Relaxed structures: P-3m1 BaMg2As2(0001) on I4/mmm Bi2O2Se(101)

6 cells of BaMg2As2(0001) on 4 of Bi2O2Se(101), with [11-20] along [13-1]; the film is strained by +0.0% and −3.9% in the plane and +1.4% along its normal. The learned potential PET-MAD placed the film on the substrate, for up to three pairs of terminations. DFT then relaxed up to 6 Å on each side of the interface, with the rest of the substrate held and the rest of the film rigid, and the same atoms of each slab alone.

The interface (36 As, 18 Ba, 48 Bi, 36 Mg, 48 O and 24 Se atoms), relaxed in r2SCAN+rVV10:
210
Lattice="-5.8267 6.4131 0 -9.7112 -6.4131 0 0 0 57.6" pbc="T T F"
Bi -9.727 -5.056 6.721
Bi -11.669 1.358 6.721
Bi -7.784 1.358 6.721
Bi -3.9 1.358 6.721
O -11.655 -3.82 6.897
O -7.77 -3.82 6.897
O -9.713 2.593 6.897
O -5.828 2.593 6.897
Se -13.59 -0.577 7.821
Se -9.706 -0.577 7.821
Se -5.821 -0.577 7.821
Se -1.937 -0.577 7.821
O -9.712 -4.182 8.7
O -11.654 2.232 8.7
O -7.77 2.232 8.7
O -3.885 2.232 8.7
Bi -11.656 -2.987 8.909
Bi -7.772 -2.987 8.909
Bi -9.714 3.426 8.909
Bi -5.829 3.426 8.909
Bi -9.712 -5.953 10.295
Bi -11.654 0.46 10.295
Bi -7.77 0.46 10.295
Bi -3.885 0.46 10.295
O -7.769 -4.659 10.58
O -9.711 1.754 10.58
O -5.827 1.754 10.58
O -1.942 1.754 10.58
Se -13.596 -1.707 11.501
Se -9.711 -1.707 11.501
Se -5.827 -1.707 11.501
Se -7.769 4.706 11.501
O -9.711 -5.208 12.426
O -11.653 1.205 12.426
O -7.769 1.205 12.426
O -3.884 1.205 12.426
Bi -11.653 -4.006 12.808
Bi -7.769 -4.006 12.808
Bi -9.711 2.407 12.808
Bi -5.827 2.407 12.808
Bi -11.653 -0.585 13.895
Bi -7.769 -0.585 13.895
Bi -3.884 -0.585 13.895
Bi -5.827 5.828 13.895
O -13.596 0.617 14.277
O -9.711 0.617 14.277
O -5.827 0.617 14.277
O -1.942 0.617 14.277
Se -9.711 -2.884 15.203
Se -5.827 -2.884 15.203
Se -7.769 3.529 15.203
Se -3.884 3.529 15.203
O -9.711 -6.385 16.128
O -11.653 0.029 16.128
O -7.769 0.029 16.128
O -3.884 0.029 16.128
Bi -13.596 1.231 16.51
Bi -9.711 1.231 16.51
Bi -5.827 1.231 16.51
Bi -1.942 1.231 16.51
Bi -11.653 -1.762 17.597
Bi -7.769 -1.762 17.597
Bi -3.884 -1.762 17.597
Bi -5.827 4.652 17.597
O -13.596 -0.56 17.979
O -9.711 -0.56 17.979
O -5.827 -0.56 17.979
O -1.942 -0.56 17.979
Se -9.711 -4.06 18.905
Se -11.653 2.353 18.905
Se -7.769 2.353 18.905
Se -3.884 2.353 18.905
O -11.653 -1.148 19.83
O -7.769 -1.148 19.83
O -3.884 -1.148 19.83
O -5.827 5.265 19.83
Bi -13.596 0.054 20.212
Bi -9.711 0.054 20.212
Bi -5.827 0.054 20.212
Bi -1.942 0.054 20.212
Bi -11.653 -2.938 21.299
Bi -7.769 -2.938 21.299
Bi -9.711 3.475 21.299
Bi -5.827 3.475 21.299
O -13.596 -1.736 21.681
O -9.711 -1.736 21.681
O -5.827 -1.736 21.681
O -7.769 4.677 21.681
Se -9.661 -5.236 22.601
Se -11.651 1.124 22.635
Se -7.783 1.154 22.57
Se -3.843 1.217 22.556
O -11.643 -2.27 23.513
O -7.76 -2.283 23.528
O -3.901 -2.206 23.458
O -5.824 4.17 23.504
Bi -13.619 -1.073 23.815
Bi -5.795 -1.082 23.804
Bi -2.019 -1.087 23.796
Bi -9.705 -1.046 23.797
Bi -11.649 -4.061 25.019
Bi -5.976 2.404 25.091
Bi -7.712 -3.959 25.188
O -9.696 -2.884 25.299
O -5.867 -2.782 25.318
O -3.837 3.525 25.314
O -7.794 3.655 25.315
Bi -9.754 2.42 25.568
Se -3.797 0.261 26.357
Se -7.771 0.463 26.584
Se -9.466 -6.248 26.738
Se -11.557 0.278 26.748
O -5.822 3.059 27.197
O -11.594 -3.464 27.293
O -7.725 -3.145 27.391
Bi -9.801 -2.01 27.434
Bi -7.699 4.997 27.395
Bi -5.932 -1.599 27.453
O -9.85 3.466 27.48
Bi -3.896 4.161 27.459
Mg -6.535 1.848 28.678
Mg -2.105 2.061 29.121
Mg -7.734 -3.542 29.365
Mg -10.789 0.305 29.392
Mg -9.597 3.686 29.45
Mg -5.238 5.643 29.712
As -4.549 2.968 30.113
As -10.128 -2.53 30.205
As -5.976 -1.621 30.233
As -1.911 -0.423 30.16
As -8.667 1.569 30.357
As -13.059 0.673 30.567
Ba -4.241 0.341 32.266
Ba -12.506 -1.849 32.423
Ba -8.319 -0.819 32.378
Ba -7.041 3.503 32.376
Ba -9.683 -4.992 32.478
Ba -11.201 2.418 32.489
As -7.823 -3.258 34.552
As -3.615 -2.189 34.552
As -10.737 -0.052 34.552
As -6.528 1.017 34.552
As -2.32 2.086 34.552
As -5.234 5.293 34.552
Mg -10.22 -2.54 35.365
Mg -6.011 -1.471 35.365
Mg -1.803 -0.402 35.365
Mg -13.133 0.667 35.365
Mg -8.925 1.736 35.365
Mg -4.717 2.805 35.365
Mg -7.8 -3.264 37.267
Mg -3.592 -2.195 37.267
Mg -10.714 -0.057 37.267
Mg -6.505 1.012 37.267
Mg -2.297 2.081 37.267
Mg -5.211 5.287 37.267
As -10.199 -2.545 38.08
As -5.991 -1.476 38.08
As -1.783 -0.407 38.08
As -13.112 0.661 38.08
As -8.904 1.73 38.08
As -4.696 2.799 38.08
Ba -9.659 -5.04 40.232
Ba -12.572 -1.833 40.232
Ba -8.364 -0.764 40.232
Ba -4.156 0.304 40.232
Ba -11.277 2.442 40.232
Ba -7.069 3.511 40.232
As -7.823 -3.258 42.385
As -3.615 -2.189 42.385
As -10.737 -0.052 42.385
As -6.528 1.017 42.385
As -2.32 2.086 42.385
As -5.234 5.293 42.385
Mg -10.22 -2.54 43.198
Mg -6.011 -1.471 43.198
Mg -1.803 -0.402 43.198
Mg -13.133 0.667 43.198
Mg -8.925 1.736 43.198
Mg -4.717 2.805 43.198
Mg -7.8 -3.264 45.099
Mg -3.592 -2.195 45.099
Mg -10.714 -0.057 45.099
Mg -6.505 1.012 45.099
Mg -2.297 2.081 45.099
Mg -5.211 5.287 45.099
As -10.199 -2.545 45.913
As -5.991 -1.476 45.913
As -1.783 -0.407 45.913
As -13.112 0.661 45.913
As -8.904 1.73 45.913
As -4.696 2.799 45.913
Ba -9.677 -5.04 48.052
Ba -12.59 -1.834 48.052
Ba -8.382 -0.765 48.052
Ba -4.174 0.304 48.052
Ba -11.296 2.442 48.052
Ba -7.087 3.511 48.052
As -7.843 -3.251 50.274
As -3.635 -2.182 50.274
As -10.756 -0.044 50.274
As -6.548 1.025 50.274
As -2.34 2.093 50.274
As -5.253 5.3 50.274
Mg -10.242 -2.533 50.895
Mg -6.033 -1.464 50.895
Mg -1.825 -0.395 50.895
Mg -13.155 0.674 50.895
Mg -8.947 1.743 50.895
Mg -4.738 2.811 50.895

The strained slab of P-3m1 BaMg2As2(0001) alone (36 As, 18 Ba and 36 Mg atoms), relaxed in r2SCAN+rVV10:
90
Lattice="-5.8267 6.4131 0 -9.7112 -6.4131 0 0 0 34.56" pbc="T T F"
Mg -7.761 -3.271 6.616
Mg -3.551 -2.203 6.617
Mg -10.675 -0.067 6.616
Mg -6.465 1.002 6.617
Mg -2.26 2.074 6.62
Mg -5.171 5.28 6.618
As -10.16 -2.554 7.243
As -5.951 -1.484 7.243
As -1.743 -0.415 7.243
As -13.073 0.653 7.243
As -8.863 1.721 7.24
As -4.659 2.791 7.247
Ba -9.623 -5.042 9.462
Ba -12.537 -1.836 9.462
Ba -8.329 -0.766 9.463
Ba -4.121 0.301 9.463
Ba -11.242 2.44 9.459
Ba -7.033 3.509 9.461
As -7.808 -3.258 11.6
As -3.6 -2.189 11.6
As -10.721 -0.052 11.6
As -6.513 1.017 11.6
As -2.305 2.086 11.6
As -5.218 5.293 11.6
Mg -10.204 -2.54 12.414
Mg -5.996 -1.471 12.414
Mg -1.788 -0.402 12.414
Mg -13.118 0.667 12.414
Mg -8.909 1.736 12.414
Mg -4.701 2.805 12.414
Mg -7.785 -3.264 14.315
Mg -3.577 -2.195 14.315
Mg -10.698 -0.057 14.315
Mg -6.49 1.012 14.315
Mg -2.282 2.081 14.315
Mg -5.195 5.287 14.315
As -10.184 -2.545 15.129
As -5.975 -1.476 15.129
As -1.767 -0.407 15.129
As -13.097 0.661 15.129
As -8.889 1.73 15.129
As -4.681 2.799 15.129
Ba -9.643 -5.04 17.281
Ba -12.557 -1.833 17.281
Ba -8.348 -0.764 17.281
Ba -4.14 0.304 17.281
Ba -11.262 2.442 17.281
Ba -7.054 3.511 17.281
As -7.808 -3.258 19.433
As -3.6 -2.189 19.433
As -10.721 -0.052 19.433
As -6.513 1.017 19.433
As -2.305 2.086 19.433
As -5.218 5.293 19.433
Mg -10.204 -2.54 20.246
Mg -5.996 -1.471 20.246
Mg -1.788 -0.402 20.246
Mg -13.118 0.667 20.246
Mg -8.909 1.736 20.246
Mg -4.701 2.805 20.246
Mg -7.785 -3.264 22.148
Mg -3.577 -2.195 22.148
Mg -10.698 -0.057 22.148
Mg -6.49 1.012 22.148
Mg -2.282 2.081 22.148
Mg -5.195 5.287 22.148
As -10.184 -2.545 22.962
As -5.975 -1.476 22.962
As -1.767 -0.407 22.962
As -13.097 0.661 22.962
As -8.889 1.73 22.962
As -4.681 2.799 22.962
Ba -9.662 -5.04 25.101
Ba -12.575 -1.834 25.101
Ba -8.367 -0.765 25.101
Ba -4.159 0.304 25.101
Ba -11.28 2.442 25.101
Ba -7.072 3.511 25.101
As -7.827 -3.251 27.323
As -3.619 -2.182 27.323
As -10.741 -0.044 27.323
As -6.532 1.025 27.323
As -2.324 2.093 27.323
As -5.238 5.3 27.323
Mg -10.226 -2.533 27.944
Mg -6.018 -1.464 27.944
Mg -1.81 -0.395 27.944
Mg -13.139 0.674 27.944
Mg -8.931 1.743 27.944
Mg -4.723 2.811 27.944
